Relaxed structures: Pm-3m ThTe(110) on P21/c As2Se3(010)

8 cells of ThTe(110) on 3 of As2Se3(010), with [1-1-1] along [201]; the film is strained by −2.9% and −3.9% in the plane and +3.0% along its normal. The learned potential PET-MAD placed the film on the substrate, for up to three pairs of terminations. DFT then relaxed up to 6 Å on each side of the interface, with the rest of the substrate held and the rest of the film rigid, and the same atoms of each slab alone.

The interface (60 As, 90 Se, 40 Te and 40 Th atoms), relaxed in r2SCAN+rVV10:
230
Lattice="-4.4156 12.1222 0 -12.9189 0 0 0 0 51.2" pbc="T T F"
Se -14.912 10.37 6.636
Se -10.605 10.37 6.636
Se -6.299 10.37 6.636
Se -10.54 4.961 6.791
Se -6.233 4.961 6.791
Se -1.927 4.961 6.791
As -13.372 12.05 7.485
As -9.066 12.05 7.485
As -4.759 12.05 7.485
As -13.285 3.297 7.627
As -8.979 3.297 7.627
As -4.673 3.297 7.627
Se -12.588 7.639 7.684
Se -8.281 7.639 7.684
Se -3.975 7.639 7.684
Se -10.387 1.573 8.624
Se -6.081 1.573 8.624
Se -1.774 1.573 8.624
As -15.48 9.346 8.719
As -11.174 9.346 8.719
As -6.867 9.346 8.719
As -11.174 6.024 8.838
As -6.867 6.024 8.838
As -2.561 6.024 8.838
Se -12.748 11.004 9.543
Se -8.441 11.004 9.543
Se -4.135 11.004 9.543
Se -12.702 4.325 9.72
Se -8.396 4.325 9.72
Se -4.09 4.325 9.72
Se -13.102 7.921 11.62
Se -8.796 7.921 11.62
Se -4.489 7.921 11.62
Se -13.048 1.185 11.905
Se -8.742 1.185 11.905
Se -4.435 1.185 11.905
As -14.61 6.195 12.467
As -10.304 6.195 12.467
As -5.997 6.195 12.467
As -10.311 2.859 12.686
As -6.005 2.859 12.686
As -1.698 2.859 12.686
Se -15.42 10.65 12.732
Se -11.113 10.65 12.732
Se -6.807 10.65 12.732
Se -13.212 4.589 13.692
Se -8.906 4.589 13.692
Se -4.599 4.589 13.692
As -12.519 8.92 13.739
As -8.212 8.92 13.739
As -3.906 8.92 13.739
As -12.402 0.134 13.957
As -8.096 0.134 13.957
As -3.79 0.134 13.957
Se -15.256 7.246 14.52
Se -10.949 7.246 14.52
Se -6.643 7.246 14.52
Se -10.894 1.86 14.805
Se -6.588 1.86 14.805
Se -2.281 1.86 14.805
Se -15.053 10.262 16.611
Se -10.747 10.262 16.611
Se -6.441 10.262 16.611
Se -10.692 4.877 16.896
Se -6.385 4.877 16.896
Se -2.079 4.877 16.896
As -13.545 11.988 17.458
As -9.239 11.988 17.458
As -4.932 11.988 17.458
As -13.428 3.203 17.677
As -9.122 3.203 17.677
As -4.816 3.203 17.677
Se -12.735 7.533 17.723
Se -8.429 7.533 17.723
Se -4.123 7.533 17.723
Se -10.527 1.472 18.683
Se -6.221 1.472 18.683
Se -1.915 1.472 18.683
As -15.636 9.264 18.73
As -11.33 9.264 18.73
As -7.024 9.264 18.73
As -11.337 5.927 18.948
As -7.031 5.927 18.948
As -2.725 5.927 18.948
Se -12.899 10.938 19.511
Se -8.593 10.938 19.511
Se -4.287 10.938 19.511
Se -12.845 4.201 19.796
Se -8.539 4.201 19.796
Se -4.233 4.201 19.796
Se -13.102 7.921 21.602
Se -8.796 7.921 21.602
Se -4.489 7.921 21.602
Se -13.048 1.185 21.887
Se -8.742 1.185 21.887
Se -4.435 1.185 21.887
As -14.61 6.195 22.449
As -10.304 6.195 22.449
As -5.997 6.195 22.449
As -10.311 2.859 22.668
As -6.005 2.859 22.668
As -1.698 2.859 22.668
Se -15.42 10.65 22.714
Se -11.113 10.65 22.714
Se -6.807 10.65 22.714
Se -13.212 4.589 23.674
Se -8.906 4.589 23.674
Se -4.599 4.589 23.674
As -12.519 8.92 23.721
As -8.212 8.92 23.721
As -3.906 8.92 23.721
As -12.402 0.134 23.939
As -8.096 0.134 23.939
As -3.79 0.134 23.939
Se -15.256 7.246 24.502
Se -10.949 7.246 24.502
Se -6.643 7.246 24.502
Se -10.894 1.86 24.787
Se -6.588 1.86 24.787
Se -2.281 1.86 24.787
Se -4.008 4.108 26.891
Se -8.086 4.218 27.323
Se -8.595 8.082 27.304
Se -11.823 11.993 27.328
Se -14.243 9.418 27.396
Se -5.072 9.454 27.413
As -6.958 6.322 27.765
Se -7.91 11.723 27.803
As -1.152 1.372 28.054
As -5.922 3.504 28.161
Se -11.906 6.513 28.201
Se -11.809 2.461 28.309
As -2.534 3.285 28.648
As -12.172 9.933 28.613
As -3.921 7.738 28.72
As -7.394 9.605 28.7
As -6.039 1.113 28.843
As -16.096 10.043 28.899
Th -12.973 4.585 30.03
Se -8.013 1.835 30.148
Th -7.443 4.765 30.353
As -11.697 7.352 30.371
Th -3.056 1.015 30.5
As -11.257 1.805 30.599
Se -13.32 10.743 30.642
Se -5.577 7.156 30.722
Se -9.637 10.849 30.736
Se -15.05 6.658 30.79
Se -9.246 7.106 30.915
As -10.316 4.074 30.974
Se -5.632 11.003 31.012
Se -5.142 3.195 31.605
Se -13.385 2.261 31.77
Th -7.498 9.246 31.968
Th -7.071 0.237 32.437
Th -13.838 8.658 32.582
Th -3.933 5.55 32.756
Th -10.016 5.64 33.438
Te -14.486 11.656 33.633
Te -6.892 6.272 33.708
Te -3.988 8.705 33.68
Te -10.875 8.983 33.709
Te -8.438 2.884 33.802
Te -13.127 5.856 33.797
Te -8.497 11.928 33.753
Te -2.502 3.057 33.922
Th -9.573 1.333 36.336
Th -16.068 10.425 36.292
Th -3.163 1.358 36.422
Th -13.995 4.376 36.431
Th -7.498 4.414 36.422
Th -11.89 7.454 36.368
Th -5.361 7.463 36.389
Th -9.691 10.459 36.359
Te -10.721 4.423 36.543
Te -12.814 1.35 36.551
Te -6.372 1.359 36.608
Te -4.293 4.45 36.639
Te -8.647 7.434 36.626
Te -6.434 10.461 36.586
Te -15.07 7.415 36.677
Te -12.894 10.463 36.701
Th -11.785 2.89 39.252
Te -8.555 2.89 39.252
Th -5.326 2.89 39.252
Te -2.096 2.89 39.252
Te -12.889 5.92 39.252
Th -9.659 5.92 39.252
Te -6.429 5.92 39.252
Th -3.2 5.92 39.252
Th -13.993 8.951 39.252
Te -10.763 8.951 39.252
Th -7.533 8.951 39.252
Te -4.304 8.951 39.252
Te -15.097 11.981 39.252
Th -11.867 11.981 39.252
Te -8.637 11.981 39.252
Th -5.408 11.981 39.252
Te -12.847 1.378 42.001
Te -6.388 1.378 42.001
Te -10.722 4.408 42.001
Te -4.262 4.408 42.001
Te -15.055 7.439 42.001
Te -8.596 7.439 42.001
Te -12.929 10.469 42.001
Te -6.47 10.469 42.001
Th -9.618 1.379 42.076
Th -3.158 1.379 42.076
Th -13.951 4.41 42.076
Th -7.492 4.41 42.076
Th -11.826 7.44 42.076
Th -5.366 7.44 42.076
Th -16.159 10.471 42.076
Th -9.7 10.471 42.076
Th -11.787 2.898 44.614
Th -5.328 2.898 44.614
Th -9.662 5.928 44.614
Th -3.202 5.928 44.614
Th -13.995 8.959 44.614
Th -7.536 8.959 44.614
Th -11.869 11.99 44.614
Th -5.41 11.99 44.614
Te -8.556 2.897 44.99
Te -2.096 2.897 44.99
Te -12.889 5.928 44.99
Te -6.43 5.928 44.99
Te -10.763 8.959 44.99
Te -4.304 8.959 44.99
Te -15.097 11.989 44.99
Te -8.638 11.989 44.99

The strained slab of Pm-3m ThTe(110) alone (40 Te and 40 Th atoms), relaxed in r2SCAN+rVV10:
80
Lattice="-4.4156 12.1222 0 -12.9189 0 0 0 0 25.6" pbc="T T F"
Te -10.988 0.414 7.117
Te -4.529 0.414 7.116
Te -8.862 3.445 7.116
Te -2.402 3.445 7.116
Te -13.195 6.475 7.118
Te -6.736 6.475 7.118
Te -11.07 9.506 7.117
Te -4.611 9.506 7.117
Th -7.759 0.414 7.443
Th -1.3 0.415 7.443
Th -12.092 3.444 7.442
Th -5.632 3.444 7.443
Th -9.966 6.475 7.443
Th -3.507 6.475 7.442
Th -14.3 9.506 7.443
Th -7.841 9.506 7.442
Th -9.925 1.928 9.986
Th -3.466 1.928 9.987
Th -14.259 4.958 9.985
Th -7.8 4.958 9.986
Th -12.133 7.989 9.986
Th -5.674 7.989 9.986
Th -16.467 11.02 9.986
Th -10.007 11.02 9.986
Te -13.155 1.928 10.051
Te -6.696 1.928 10.051
Te -11.029 4.959 10.051
Te -4.569 4.959 10.051
Te -15.363 7.989 10.051
Te -8.903 7.989 10.051
Te -13.237 11.02 10.051
Te -6.778 11.02 10.051
Te -10.988 0.411 12.803
Th -7.759 0.411 12.803
Te -4.529 0.411 12.803
Th -1.299 0.411 12.803
Th -12.092 3.441 12.803
Te -8.862 3.441 12.803
Th -5.633 3.441 12.803
Te -2.403 3.441 12.803
Te -13.196 6.472 12.803
Th -9.966 6.472 12.803
Te -6.737 6.472 12.803
Th -3.507 6.472 12.803
Th -14.3 9.502 12.803
Te -11.07 9.502 12.803
Th -7.841 9.502 12.803
Te -4.611 9.502 12.803
Te -13.155 1.929 15.552
Th -9.925 1.931 15.626
Te -6.695 1.929 15.552
Th -3.465 1.931 15.626
Th -14.259 4.961 15.626
Te -11.029 4.96 15.552
Th -7.799 4.961 15.626
Te -4.569 4.96 15.552
Te -15.362 7.99 15.552
Th -12.133 7.992 15.626
Te -8.903 7.99 15.552
Th -5.673 7.992 15.626
Th -16.466 11.022 15.626
Te -13.237 11.021 15.552
Th -10.007 11.022 15.626
Te -6.777 11.021 15.552
Th -7.761 0.419 18.164
Th -1.302 0.419 18.164
Th -12.095 3.45 18.164
Th -5.635 3.45 18.164
Th -9.969 6.48 18.164
Th -3.509 6.48 18.164
Th -14.302 9.511 18.164
Th -7.843 9.511 18.164
Te -10.989 0.419 18.541
Te -4.529 0.419 18.541
Te -8.863 3.449 18.541
Te -2.403 3.449 18.541
Te -13.196 6.48 18.541
Te -6.737 6.48 18.541
Te -11.07 9.51 18.541
Te -4.611 9.51 18.541
